Relaxed structures from a DFT study of these cases:
- a 2-atom W cluster on Pt(111)
- a single W adatom on Pt(111)
- a 3-atom W cluster on Pt(111)
- a 4-atom W cluster on Pt(111)
- a 5-atom W cluster on Pt(111)
- a 6-atom W cluster on Pt(111)

They can include metastable forms and reference structures, such as a clean host or a free molecule. Learned potentials proposed many of the starting structures, and made any amorphous part.

A slab (Pt64W4), relaxed in RPBE with the first 32 atoms held:
68
Lattice="11.2939 0 0 5.6469 9.7808 0 0 0 25.7336" pbc="T T F"
Pt 1.412 0.815 2.034
Pt 4.235 0.815 2.034
Pt 7.059 0.815 2.034
Pt 9.883 0.815 2.034
Pt 2.824 3.26 2.034
Pt 5.647 3.26 2.034
Pt 8.471 3.26 2.034
Pt 11.294 3.26 2.034
Pt 4.235 5.705 2.034
Pt 7.059 5.705 2.034
Pt 9.883 5.705 2.034
Pt 12.706 5.705 2.034
Pt 5.647 8.15 2.034
Pt 8.471 8.15 2.034
Pt 11.294 8.15 2.034
Pt 14.117 8.15 2.034
Pt 2.824 1.631 4.339
Pt 5.647 1.631 4.339
Pt 8.471 1.631 4.339
Pt 11.294 1.631 4.339
Pt 4.235 4.076 4.339
Pt 7.059 4.076 4.339
Pt 9.883 4.076 4.339
Pt 12.706 4.076 4.339
Pt 5.647 6.521 4.339
Pt 8.471 6.521 4.339
Pt 11.294 6.521 4.339
Pt 14.117 6.521 4.339
Pt 7.059 8.966 4.339
Pt 9.883 8.966 4.339
Pt 12.706 8.966 4.339
Pt 15.529 8.966 4.339
Pt 1.41 2.422 6.605
Pt 4.232 2.436 6.636
Pt 9.883 2.435 6.635
Pt 5.622 4.891 6.617
Pt 8.493 4.891 6.616
Pt 11.297 4.894 6.629
Pt 14.111 4.895 6.63
Pt 12.704 7.345 6.629
Pt 7.057 7.357 6.618
Pt 5.638 9.756 6.645
Pt 8.476 9.756 6.645
Pt 5.661 0.013 6.656
Pt 8.454 0.013 6.656
Pt 7.057 2.446 6.653
Pt 9.883 7.344 6.656
Pt 15.525 7.345 6.657
Pt 7.056 5.693 8.786
Pt 1.408 0.808 8.968
Pt 4.193 0.771 8.983
Pt 9.917 0.769 8.983
Pt 2.762 3.249 8.953
Pt 5.5 3.186 8.969
Pt 8.612 3.184 8.968
Pt 11.35 3.249 8.953
Pt 4.111 5.749 9.049
Pt 10 5.748 9.047
Pt 12.702 5.724 8.985
Pt 11.316 8.185 8.989
Pt 14.087 8.185 8.989
Pt 7.055 0.822 9.133
Pt 5.603 8.169 9.099
Pt 8.506 8.169 9.099
W 7.056 2.908 10.961
W 5.684 5.019 10.98
W 8.428 5.019 10.979
W 7.055 7.059 11.013

A slab (Pt64W4), relaxed in PBEsol with the first 32 atoms held:
68
Lattice="11.0829 0 0 5.5415 9.5981 0 0 0 25.2529" pbc="T T F"
Pt 1.386 0.799 1.996
Pt 4.156 0.799 1.996
Pt 6.927 0.799 1.996
Pt 9.698 0.799 1.996
Pt 2.771 3.199 1.996
Pt 5.542 3.199 1.996
Pt 8.312 3.199 1.996
Pt 11.083 3.199 1.996
Pt 4.156 5.599 1.996
Pt 6.927 5.599 1.996
Pt 9.698 5.599 1.996
Pt 12.469 5.599 1.996
Pt 5.542 7.998 1.996
Pt 8.312 7.998 1.996
Pt 11.083 7.998 1.996
Pt 13.853 7.998 1.996
Pt 2.771 1.6 4.258
Pt 5.542 1.6 4.258
Pt 8.312 1.6 4.258
Pt 11.083 1.6 4.258
Pt 4.156 4 4.258
Pt 6.927 4 4.258
Pt 9.698 4 4.258
Pt 12.469 4 4.258
Pt 5.542 6.399 4.258
Pt 8.312 6.399 4.258
Pt 11.083 6.399 4.258
Pt 13.853 6.399 4.258
Pt 6.927 8.799 4.258
Pt 9.698 8.799 4.258
Pt 12.469 8.799 4.258
Pt 15.239 8.799 4.258
Pt 5.558 0.015 6.53
Pt 8.304 0.015 6.53
Pt 1.389 2.38 6.487
Pt 4.155 2.392 6.51
Pt 6.932 2.402 6.528
Pt 9.707 2.392 6.51
Pt 5.52 4.802 6.492
Pt 8.342 4.8 6.491
Pt 11.092 4.802 6.507
Pt 13.851 4.802 6.507
Pt 6.93 7.223 6.498
Pt 9.704 7.209 6.53
Pt 12.472 7.208 6.505
Pt 15.239 7.21 6.529
Pt 5.54 9.58 6.522
Pt 8.32 9.579 6.522
Pt 6.935 5.578 8.627
Pt 1.394 0.796 8.8
Pt 4.133 0.767 8.809
Pt 9.739 0.767 8.811
Pt 5.418 3.137 8.79
Pt 8.456 3.139 8.794
Pt 2.727 3.192 8.787
Pt 11.147 3.192 8.787
Pt 12.477 5.619 8.807
Pt 11.115 8.032 8.81
Pt 13.836 8.033 8.811
Pt 6.937 0.806 8.932
Pt 4.053 5.645 8.857
Pt 9.818 5.645 8.862
Pt 5.511 8.018 8.905
Pt 8.358 8.018 8.907
W 6.934 2.83 10.769
W 5.578 4.918 10.793
W 8.288 4.92 10.795
W 6.932 6.945 10.805

A slab (Pt64W4), relaxed in RPBE with the first 32 atoms held:
68
Lattice="11.2939 0 0 5.6469 9.7808 0 0 0 25.7336" pbc="T T F"
Pt 1.412 0.815 2.034
Pt 4.235 0.815 2.034
Pt 7.059 0.815 2.034
Pt 9.883 0.815 2.034
Pt 2.824 3.26 2.034
Pt 5.647 3.26 2.034
Pt 8.471 3.26 2.034
Pt 11.294 3.26 2.034
Pt 4.235 5.705 2.034
Pt 7.059 5.705 2.034
Pt 9.883 5.705 2.034
Pt 12.706 5.705 2.034
Pt 5.647 8.15 2.034
Pt 8.471 8.15 2.034
Pt 11.294 8.15 2.034
Pt 14.117 8.15 2.034
Pt 2.824 1.631 4.339
Pt 5.647 1.631 4.339
Pt 8.471 1.631 4.339
Pt 11.294 1.631 4.339
Pt 4.235 4.076 4.339
Pt 7.059 4.076 4.339
Pt 9.883 4.076 4.339
Pt 12.706 4.076 4.339
Pt 5.647 6.521 4.339
Pt 8.471 6.521 4.339
Pt 11.294 6.521 4.339
Pt 14.117 6.521 4.339
Pt 7.059 8.966 4.339
Pt 9.883 8.966 4.339
Pt 12.706 8.966 4.339
Pt 15.529 8.966 4.339
Pt 8.476 0.004 6.643
Pt 11.284 0.003 6.642
Pt 1.419 2.439 6.615
Pt 4.233 2.447 6.606
Pt 7.048 2.44 6.615
Pt 5.652 4.894 6.643
Pt 14.108 4.894 6.642
Pt 7.056 7.327 6.642
Pt 9.88 7.346 6.615
Pt 12.703 7.327 6.642
Pt 15.527 7.335 6.63
Pt 8.466 9.779 6.607
Pt 11.293 9.779 6.606
Pt 9.88 2.446 6.668
Pt 8.469 4.889 6.668
Pt 11.291 4.889 6.667
Pt 8.286 3.155 8.931
Pt 11.47 3.153 8.931
Pt 9.877 5.913 8.93
Pt 1.448 0.752 8.97
Pt 4.231 0.813 8.952
Pt 7.014 0.753 8.969
Pt 2.892 3.254 8.968
Pt 5.57 3.254 8.969
Pt 4.231 5.713 8.987
Pt 5.633 8.143 8.988
Pt 14.121 8.144 8.987
Pt 8.433 8.214 8.97
Pt 11.322 8.215 8.968
Pt 9.879 0.72 9.072
Pt 6.974 5.751 9.072
Pt 12.782 5.75 9.07
W 9.878 2.578 10.891
W 8.583 4.822 10.891
W 11.175 4.822 10.889
W 9.881 4.075 12.914

A slab (Pt64W4), relaxed in PBEsol with the first 32 atoms held:
68
Lattice="11.0829 0 0 5.5415 9.5981 0 0 0 25.2529" pbc="T T F"
Pt 1.386 0.799 1.996
Pt 4.156 0.799 1.996
Pt 6.927 0.799 1.996
Pt 9.698 0.799 1.996
Pt 2.771 3.199 1.996
Pt 5.542 3.199 1.996
Pt 8.312 3.199 1.996
Pt 11.083 3.199 1.996
Pt 4.156 5.599 1.996
Pt 6.927 5.599 1.996
Pt 9.698 5.599 1.996
Pt 12.469 5.599 1.996
Pt 5.542 7.998 1.996
Pt 8.312 7.998 1.996
Pt 11.083 7.998 1.996
Pt 13.853 7.998 1.996
Pt 2.771 1.6 4.258
Pt 5.542 1.6 4.258
Pt 8.312 1.6 4.258
Pt 11.083 1.6 4.258
Pt 4.156 4 4.258
Pt 6.927 4 4.258
Pt 9.698 4 4.258
Pt 12.469 4 4.258
Pt 5.542 6.399 4.258
Pt 8.312 6.399 4.258
Pt 11.083 6.399 4.258
Pt 13.853 6.399 4.258
Pt 6.927 8.799 4.258
Pt 9.698 8.799 4.258
Pt 12.469 8.799 4.258
Pt 15.239 8.799 4.258
Pt 2.771 0 6.488
Pt 5.542 0.001 6.487
Pt 8.318 0.004 6.517
Pt 11.079 0.004 6.516
Pt 1.397 2.393 6.493
Pt 4.156 2.401 6.487
Pt 6.917 2.395 6.493
Pt 9.699 2.4 6.539
Pt 5.547 4.803 6.516
Pt 8.313 4.801 6.539
Pt 11.084 4.8 6.539
Pt 13.849 4.803 6.516
Pt 4.156 7.199 6.505
Pt 6.928 7.194 6.516
Pt 9.698 7.212 6.493
Pt 12.468 7.193 6.516
Pt 1.423 0.75 8.797
Pt 6.894 0.75 8.796
Pt 4.158 0.801 8.782
Pt 8.155 3.108 8.758
Pt 11.245 3.109 8.759
Pt 2.836 3.196 8.796
Pt 5.481 3.196 8.796
Pt 4.159 5.609 8.806
Pt 9.7 5.785 8.759
Pt 5.536 7.996 8.808
Pt 13.863 7.996 8.806
Pt 8.287 8.056 8.797
Pt 11.113 8.057 8.796
Pt 9.701 0.713 8.876
Pt 6.853 5.646 8.875
Pt 12.547 5.645 8.876
W 9.7 2.518 10.71
W 8.415 4.742 10.71
W 10.985 4.742 10.71
W 9.699 4.001 12.703

A slab (Pt64W5, net moment 0.2 μB), relaxed in r2SCAN+rVV10 with the first 32 atoms held:
69
Lattice="11.1036 0 0 5.5518 9.616 0 0 0 25.3" pbc="T T F"
Pt 1.388 0.801 2
Pt 4.164 0.801 2
Pt 6.94 0.801 2
Pt 9.716 0.801 2
Pt 2.776 3.205 2
Pt 5.552 3.205 2
Pt 8.328 3.205 2
Pt 11.104 3.205 2
Pt 4.164 5.609 2
Pt 6.94 5.609 2
Pt 9.716 5.609 2
Pt 12.492 5.609 2
Pt 5.552 8.013 2
Pt 8.328 8.013 2
Pt 11.104 8.013 2
Pt 13.879 8.013 2
Pt 2.776 1.603 4.266
Pt 5.552 1.603 4.266
Pt 8.328 1.603 4.266
Pt 11.104 1.603 4.266
Pt 4.164 4.007 4.266
Pt 6.94 4.007 4.266
Pt 9.716 4.007 4.266
Pt 12.492 4.007 4.266
Pt 5.552 6.411 4.266
Pt 8.328 6.411 4.266
Pt 11.104 6.411 4.266
Pt 13.879 6.411 4.266
Pt 6.94 8.815 4.266
Pt 9.716 8.815 4.266
Pt 12.492 8.815 4.266
Pt 15.267 8.815 4.266
Pt 4.156 2.387 6.532
Pt 6.935 2.383 6.538
Pt 9.71 2.401 6.525
Pt 12.482 2.398 6.498
Pt 5.525 4.793 6.514
Pt 8.339 4.809 6.51
Pt 11.092 4.823 6.533
Pt 13.86 4.809 6.532
Pt 6.946 7.221 6.51
Pt 15.247 7.218 6.538
Pt 8.334 9.598 6.533
Pt 16.649 9.613 6.526
Pt 9.718 7.213 6.569
Pt 12.492 7.221 6.558
Pt 11.112 9.612 6.558
Pt 13.863 9.607 6.57
Pt 6.931 5.603 8.688
Pt 1.397 0.83 8.831
Pt 5.44 3.075 8.821
Pt 8.425 3.147 8.803
Pt 2.704 3.164 8.83
Pt 11.133 3.199 8.831
Pt 3.993 5.579 8.821
Pt 5.55 8.127 8.803
Pt 4.124 0.743 8.864
Pt 9.718 0.803 8.855
Pt 12.421 5.605 8.865
Pt 11.098 8.011 8.893
Pt 6.931 0.743 8.985
Pt 9.767 5.637 8.955
Pt 8.377 8.044 8.955
Pt 13.822 8.037 8.985
W 6.967 2.692 10.799
W 5.515 4.789 10.778
W 4.423 7.093 10.797
W 8.171 4.857 10.856
W 6.903 7.05 10.855

A slab (Pt64W5, net moment 1.1 μB), relaxed in r2SCAN+rVV10 with the first 32 atoms held:
69
Lattice="11.1036 0 0 5.5518 9.616 0 0 0 25.3" pbc="T T F"
Pt 1.388 0.801 2
Pt 4.164 0.801 2
Pt 6.94 0.801 2
Pt 9.716 0.801 2
Pt 2.776 3.205 2
Pt 5.552 3.205 2
Pt 8.328 3.205 2
Pt 11.104 3.205 2
Pt 4.164 5.609 2
Pt 6.94 5.609 2
Pt 9.716 5.609 2
Pt 12.492 5.609 2
Pt 5.552 8.013 2
Pt 8.328 8.013 2
Pt 11.104 8.013 2
Pt 13.879 8.013 2
Pt 2.776 1.603 4.266
Pt 5.552 1.603 4.266
Pt 8.328 1.603 4.266
Pt 11.104 1.603 4.266
Pt 4.164 4.007 4.266
Pt 6.94 4.007 4.266
Pt 9.716 4.007 4.266
Pt 12.492 4.007 4.266
Pt 5.552 6.411 4.266
Pt 8.328 6.411 4.266
Pt 11.104 6.411 4.266
Pt 13.879 6.411 4.266
Pt 6.94 8.815 4.266
Pt 9.716 8.815 4.266
Pt 12.492 8.815 4.266
Pt 15.267 8.815 4.266
Pt 4.161 2.418 6.536
Pt 6.929 2.404 6.549
Pt 9.713 2.402 6.522
Pt 2.784 4.793 6.534
Pt 5.54 4.795 6.534
Pt 8.317 4.812 6.511
Pt 11.109 4.812 6.511
Pt 6.916 7.212 6.537
Pt 9.713 7.213 6.546
Pt 12.512 7.21 6.537
Pt 15.266 7.224 6.549
Pt 8.316 9.606 6.525
Pt 11.111 9.606 6.523
Pt 13.882 9.609 6.546
Pt 16.649 9.61 6.547
Pt 1.394 2.404 6.551
Pt 4.16 0.821 8.729
Pt 1.311 0.854 8.841
Pt 7.009 0.853 8.837
Pt 8.337 3.242 8.823
Pt 11.081 3.243 8.823
Pt 6.9 5.587 8.824
Pt 9.711 5.567 8.816
Pt 12.518 5.586 8.824
Pt 9.711 0.835 8.85
Pt 4.157 5.649 8.85
Pt 8.269 7.92 8.856
Pt 11.152 7.924 8.854
Pt 2.764 3.284 8.979
Pt 5.551 3.286 8.976
Pt 5.503 8.019 9.007
Pt 13.914 8.018 9.007
W 9.707 8.816 10.835
W 2.901 1.533 10.896
W 5.427 1.541 10.895
W 7.164 9.003 10.855
W 12.251 9.011 10.859

A slab (Pt64W5), relaxed in r2SCAN+rVV10 with the first 32 atoms held:
69
Lattice="11.1036 0 0 5.5518 9.616 0 0 0 25.3" pbc="T T F"
Pt 1.388 0.801 2
Pt 4.164 0.801 2
Pt 6.94 0.801 2
Pt 9.716 0.801 2
Pt 2.776 3.205 2
Pt 5.552 3.205 2
Pt 8.328 3.205 2
Pt 11.104 3.205 2
Pt 4.164 5.609 2
Pt 6.94 5.609 2
Pt 9.716 5.609 2
Pt 12.492 5.609 2
Pt 5.552 8.013 2
Pt 8.328 8.013 2
Pt 11.104 8.013 2
Pt 13.879 8.013 2
Pt 2.776 1.603 4.266
Pt 5.552 1.603 4.266
Pt 8.328 1.603 4.266
Pt 11.104 1.603 4.266
Pt 4.164 4.007 4.266
Pt 6.94 4.007 4.266
Pt 9.716 4.007 4.266
Pt 12.492 4.007 4.266
Pt 5.552 6.411 4.266
Pt 8.328 6.411 4.266
Pt 11.104 6.411 4.266
Pt 13.879 6.411 4.266
Pt 6.94 8.815 4.266
Pt 9.716 8.815 4.266
Pt 12.492 8.815 4.266
Pt 15.267 8.815 4.266
Pt 1.397 2.403 6.516
Pt 4.161 2.387 6.502
Pt 6.926 2.404 6.516
Pt 9.714 2.417 6.547
Pt 5.541 4.821 6.506
Pt 8.307 4.828 6.521
Pt 11.12 4.827 6.521
Pt 13.886 4.821 6.505
Pt 9.713 7.248 6.527
Pt 15.264 7.24 6.526
Pt 6.932 7.25 6.544
Pt 12.494 7.25 6.544
Pt 8.316 9.603 6.545
Pt 11.109 9.603 6.545
Pt 8.348 0.038 6.565
Pt 11.078 0.036 6.564
Pt 9.71 5.634 8.709
Pt 4.158 0.826 8.836
Pt 2.826 3.228 8.812
Pt 5.492 3.228 8.812
Pt 8.183 3.154 8.797
Pt 11.239 3.153 8.797
Pt 4.159 5.67 8.833
Pt 6.784 5.696 8.833
Pt 12.636 5.695 8.832
Pt 1.428 0.798 8.852
Pt 6.888 0.799 8.851
Pt 5.515 8.107 8.857
Pt 13.903 8.107 8.855
Pt 8.274 8.072 8.985
Pt 11.145 8.071 8.985
Pt 9.71 0.877 9.086
W 9.711 2.961 10.785
W 8.234 5.041 10.796
W 11.187 5.041 10.796
W 9.71 7.059 10.899
W 9.711 5.096 12.726

A slab (Pt64W5), relaxed in r2SCAN+rVV10 with the first 32 atoms held:
69
Lattice="11.1036 0 0 5.5518 9.616 0 0 0 25.3" pbc="T T F"
Pt 1.388 0.801 2
Pt 4.164 0.801 2
Pt 6.94 0.801 2
Pt 9.716 0.801 2
Pt 2.776 3.205 2
Pt 5.552 3.205 2
Pt 8.328 3.205 2
Pt 11.104 3.205 2
Pt 4.164 5.609 2
Pt 6.94 5.609 2
Pt 9.716 5.609 2
Pt 12.492 5.609 2
Pt 5.552 8.013 2
Pt 8.328 8.013 2
Pt 11.104 8.013 2
Pt 13.879 8.013 2
Pt 2.776 1.603 4.266
Pt 5.552 1.603 4.266
Pt 8.328 1.603 4.266
Pt 11.104 1.603 4.266
Pt 4.164 4.007 4.266
Pt 6.94 4.007 4.266
Pt 9.716 4.007 4.266
Pt 12.492 4.007 4.266
Pt 5.552 6.411 4.266
Pt 8.328 6.411 4.266
Pt 11.104 6.411 4.266
Pt 13.879 6.411 4.266
Pt 6.94 8.815 4.266
Pt 9.716 8.815 4.266
Pt 12.492 8.815 4.266
Pt 15.267 8.815 4.266
Pt 5.528 0.002 6.537
Pt 4.171 2.417 6.5
Pt 6.928 2.366 6.537
Pt 9.693 2.384 6.522
Pt 12.486 2.402 6.506
Pt 2.79 4.809 6.5
Pt 5.571 4.82 6.548
Pt 8.292 4.787 6.541
Pt 11.089 4.793 6.522
Pt 6.903 7.193 6.541
Pt 9.683 7.194 6.526
Pt 12.481 7.192 6.537
Pt 15.228 7.223 6.537
Pt 8.307 9.612 6.522
Pt 16.626 9.607 6.522
Pt 13.833 9.59 6.587
Pt 11.089 8.007 8.737
Pt 1.31 0.817 8.818
Pt 9.68 0.782 8.847
Pt 4.08 0.911 8.841
Pt 8.275 3.13 8.84
Pt 11.077 3.132 8.818
Pt 2.78 3.209 8.804
Pt 5.552 3.234 8.824
Pt 9.672 5.452 8.819
Pt 12.545 5.484 8.841
Pt 4.188 5.597 8.824
Pt 5.459 8.008 8.84
Pt 8.169 8.056 8.819
Pt 6.9 0.832 9.015
Pt 13.885 7.965 9.015
Pt 6.963 5.624 9.099
W 11.303 6.426 10.833
W 8.771 6.668 10.838
W 9.828 8.981 10.833
W 12.319 8.716 10.934
W 10.598 7.722 12.765

A slab (Pt64W5), relaxed in r2SCAN+rVV10 with the first 32 atoms held:
69
Lattice="11.1036 0 0 5.5518 9.616 0 0 0 25.3" pbc="T T F"
Pt 1.388 0.801 2
Pt 4.164 0.801 2
Pt 6.94 0.801 2
Pt 9.716 0.801 2
Pt 2.776 3.205 2
Pt 5.552 3.205 2
Pt 8.328 3.205 2
Pt 11.104 3.205 2
Pt 4.164 5.609 2
Pt 6.94 5.609 2
Pt 9.716 5.609 2
Pt 12.492 5.609 2
Pt 5.552 8.013 2
Pt 8.328 8.013 2
Pt 11.104 8.013 2
Pt 13.879 8.013 2
Pt 2.776 1.603 4.266
Pt 5.552 1.603 4.266
Pt 8.328 1.603 4.266
Pt 11.104 1.603 4.266
Pt 4.164 4.007 4.266
Pt 6.94 4.007 4.266
Pt 9.716 4.007 4.266
Pt 12.492 4.007 4.266
Pt 5.552 6.411 4.266
Pt 8.328 6.411 4.266
Pt 11.104 6.411 4.266
Pt 13.879 6.411 4.266
Pt 6.94 8.815 4.266
Pt 9.716 8.815 4.266
Pt 12.492 8.815 4.266
Pt 15.267 8.815 4.266
Pt 2.788 0.035 6.502
Pt 5.571 0.01 6.545
Pt 4.168 2.424 6.505
Pt 6.947 2.396 6.543
Pt 9.721 2.377 6.548
Pt 12.472 2.405 6.536
Pt 5.567 4.808 6.528
Pt 11.085 4.812 6.538
Pt 13.891 4.83 6.497
Pt 6.893 7.221 6.532
Pt 9.737 7.202 6.513
Pt 12.505 7.228 6.53
Pt 15.253 7.233 6.54
Pt 8.324 0.023 6.579
Pt 8.329 4.822 6.551
Pt 16.638 9.601 6.581
Pt 8.298 8.023 8.642
W 5.524 8.012 8.723
Pt 4.225 0.939 8.804
Pt 5.582 3.238 8.832
Pt 8.353 3.194 8.811
Pt 2.795 3.279 8.763
Pt 11.103 3.27 8.844
Pt 12.556 5.624 8.795
Pt 4.219 5.681 8.845
Pt 11.223 8.005 8.817
Pt 7.026 0.826 8.946
Pt 1.339 0.917 8.869
Pt 6.919 5.534 8.933
Pt 13.998 8.047 8.9
Pt 9.736 0.799 9.041
Pt 9.73 5.576 8.966
W 9.556 7.387 10.79
W 8.376 9.572 10.772
W 7.036 7.164 10.851
W 5.851 9.326 10.914
Pt 10.947 9.523 11.013

A slab (Pt64W5), relaxed in RPBE with the first 32 atoms held:
69
Lattice="11.2939 0 0 5.6469 9.7808 0 0 0 25.7336" pbc="T T F"
Pt 1.412 0.815 2.034
Pt 4.235 0.815 2.034
Pt 7.059 0.815 2.034
Pt 9.883 0.815 2.034
Pt 2.824 3.26 2.034
Pt 5.647 3.26 2.034
Pt 8.471 3.26 2.034
Pt 11.294 3.26 2.034
Pt 4.235 5.705 2.034
Pt 7.059 5.705 2.034
Pt 9.883 5.705 2.034
Pt 12.706 5.705 2.034
Pt 5.647 8.15 2.034
Pt 8.471 8.15 2.034
Pt 11.294 8.15 2.034
Pt 14.117 8.15 2.034
Pt 2.824 1.631 4.339
Pt 5.647 1.631 4.339
Pt 8.471 1.631 4.339
Pt 11.294 1.631 4.339
Pt 4.235 4.076 4.339
Pt 7.059 4.076 4.339
Pt 9.883 4.076 4.339
Pt 12.706 4.076 4.339
Pt 5.647 6.521 4.339
Pt 8.471 6.521 4.339
Pt 11.294 6.521 4.339
Pt 14.117 6.521 4.339
Pt 7.059 8.966 4.339
Pt 9.883 8.966 4.339
Pt 12.706 8.966 4.339
Pt 15.529 8.966 4.339
Pt 0 0 6.631
Pt 1.412 2.446 6.601
Pt 4.24 2.434 6.643
Pt 7.063 2.43 6.647
Pt 9.882 2.446 6.631
Pt 5.631 4.882 6.63
Pt 8.489 4.894 6.616
Pt 11.286 4.912 6.638
Pt 14.109 4.901 6.643
Pt 15.517 7.347 6.647
Pt 7.07 7.35 6.617
Pt 8.484 9.764 6.638
Pt 5.666 0.001 6.667
Pt 9.89 7.341 6.679
Pt 12.715 7.353 6.667
Pt 14.109 9.776 6.678
Pt 7.074 5.714 8.829
Pt 4.218 0.765 9.002
Pt 9.911 0.832 8.987
Pt 1.446 0.858 8.965
Pt 5.553 3.135 8.977
Pt 2.773 3.231 8.964
Pt 8.597 3.215 8.958
Pt 11.348 3.269 8.965
Pt 4.079 5.687 8.977
Pt 12.654 5.717 9.002
Pt 11.316 8.164 9.035
Pt 5.672 8.283 8.958
Pt 7.079 0.773 9.145
Pt 9.959 5.749 9.115
Pt 8.546 8.195 9.116
Pt 14.09 8.191 9.144
W 5.645 4.89 10.948
W 7.111 2.77 10.973
W 8.318 4.958 11.03
W 4.54 7.219 10.971
W 7.039 7.168 11.03

A slab (Pt64W5), relaxed in PBEsol with the first 32 atoms held:
69
Lattice="11.0829 0 0 5.5415 9.5981 0 0 0 25.2529" pbc="T T F"
Pt 1.386 0.799 1.996
Pt 4.156 0.799 1.996
Pt 6.927 0.799 1.996
Pt 9.698 0.799 1.996
Pt 2.771 3.199 1.996
Pt 5.542 3.199 1.996
Pt 8.312 3.199 1.996
Pt 11.083 3.199 1.996
Pt 4.156 5.599 1.996
Pt 6.927 5.599 1.996
Pt 9.698 5.599 1.996
Pt 12.469 5.599 1.996
Pt 5.542 7.998 1.996
Pt 8.312 7.998 1.996
Pt 11.083 7.998 1.996
Pt 13.853 7.998 1.996
Pt 2.771 1.6 4.258
Pt 5.542 1.6 4.258
Pt 8.312 1.6 4.258
Pt 11.083 1.6 4.258
Pt 4.156 4 4.258
Pt 6.927 4 4.258
Pt 9.698 4 4.258
Pt 12.469 4 4.258
Pt 5.542 6.399 4.258
Pt 8.312 6.399 4.258
Pt 11.083 6.399 4.258
Pt 13.853 6.399 4.258
Pt 6.927 8.799 4.258
Pt 9.698 8.799 4.258
Pt 12.469 8.799 4.258
Pt 15.239 8.799 4.258
Pt 0.01 0.01 6.507
Pt 5.567 0.007 6.536
Pt 8.319 0.004 6.548
Pt 1.393 2.404 6.485
Pt 4.166 2.394 6.517
Pt 6.941 2.392 6.52
Pt 9.711 2.403 6.508
Pt 5.537 4.796 6.502
Pt 8.341 4.807 6.494
Pt 11.085 4.819 6.515
Pt 13.853 4.811 6.517
Pt 6.948 7.219 6.493
Pt 9.713 7.208 6.549
Pt 12.486 7.218 6.536
Pt 15.24 7.215 6.52
Pt 8.33 9.59 6.515
Pt 6.949 5.611 8.668
Pt 4.165 0.772 8.822
Pt 9.747 0.827 8.823
Pt 1.439 0.852 8.799
Pt 5.477 3.101 8.795
Pt 2.746 3.185 8.798
Pt 8.456 3.173 8.779
Pt 11.155 3.219 8.799
Pt 4.039 5.591 8.795
Pt 12.45 5.62 8.822
Pt 11.125 8.023 8.846
Pt 5.591 8.135 8.778
Pt 6.967 0.772 8.934
Pt 9.791 5.654 8.919
Pt 13.849 8.047 8.933
Pt 8.407 8.051 8.92
W 6.996 2.703 10.77
W 5.549 4.804 10.774
W 8.189 4.864 10.829
W 4.451 7.107 10.769
W 6.921 7.058 10.829

A slab (Pt64W5), relaxed in RPBE with the first 32 atoms held:
69
Lattice="11.2939 0 0 5.6469 9.7808 0 0 0 25.7336" pbc="T T F"
Pt 1.412 0.815 2.034
Pt 4.235 0.815 2.034
Pt 7.059 0.815 2.034
Pt 9.883 0.815 2.034
Pt 2.824 3.26 2.034
Pt 5.647 3.26 2.034
Pt 8.471 3.26 2.034
Pt 11.294 3.26 2.034
Pt 4.235 5.705 2.034
Pt 7.059 5.705 2.034
Pt 9.883 5.705 2.034
Pt 12.706 5.705 2.034
Pt 5.647 8.15 2.034
Pt 8.471 8.15 2.034
Pt 11.294 8.15 2.034
Pt 14.117 8.15 2.034
Pt 2.824 1.631 4.339
Pt 5.647 1.631 4.339
Pt 8.471 1.631 4.339
Pt 11.294 1.631 4.339
Pt 4.235 4.076 4.339
Pt 7.059 4.076 4.339
Pt 9.883 4.076 4.339
Pt 12.706 4.076 4.339
Pt 5.647 6.521 4.339
Pt 8.471 6.521 4.339
Pt 11.294 6.521 4.339
Pt 14.117 6.521 4.339
Pt 7.059 8.966 4.339
Pt 9.883 8.966 4.339
Pt 12.706 8.966 4.339
Pt 15.529 8.966 4.339
Pt 1.42 2.443 6.624
Pt 4.234 2.428 6.606
Pt 7.049 2.443 6.624
Pt 5.64 4.903 6.613
Pt 8.452 4.908 6.63
Pt 11.311 4.908 6.63
Pt 14.123 4.903 6.613
Pt 9.881 7.369 6.63
Pt 15.528 7.364 6.633
Pt 8.492 0.037 6.671
Pt 11.27 0.036 6.671
Pt 9.881 2.459 6.655
Pt 7.054 7.37 6.655
Pt 12.708 7.37 6.655
Pt 8.461 9.763 6.652
Pt 11.301 9.763 6.652
Pt 9.879 5.736 8.845
Pt 2.88 3.279 8.949
Pt 5.586 3.279 8.95
Pt 1.458 0.804 8.992
Pt 4.233 0.838 8.973
Pt 7.007 0.805 8.991
Pt 8.319 3.202 8.954
Pt 11.441 3.201 8.954
Pt 4.233 5.765 8.974
Pt 6.898 5.79 8.991
Pt 12.862 5.79 8.991
Pt 5.613 8.246 8.999
Pt 14.146 8.246 8.998
Pt 8.422 8.207 9.149
Pt 11.337 8.207 9.149
Pt 9.88 0.903 9.244
W 9.88 3.02 10.961
W 8.392 5.12 10.957
W 11.368 5.12 10.956
W 9.879 7.162 11.073
W 9.881 5.173 12.916
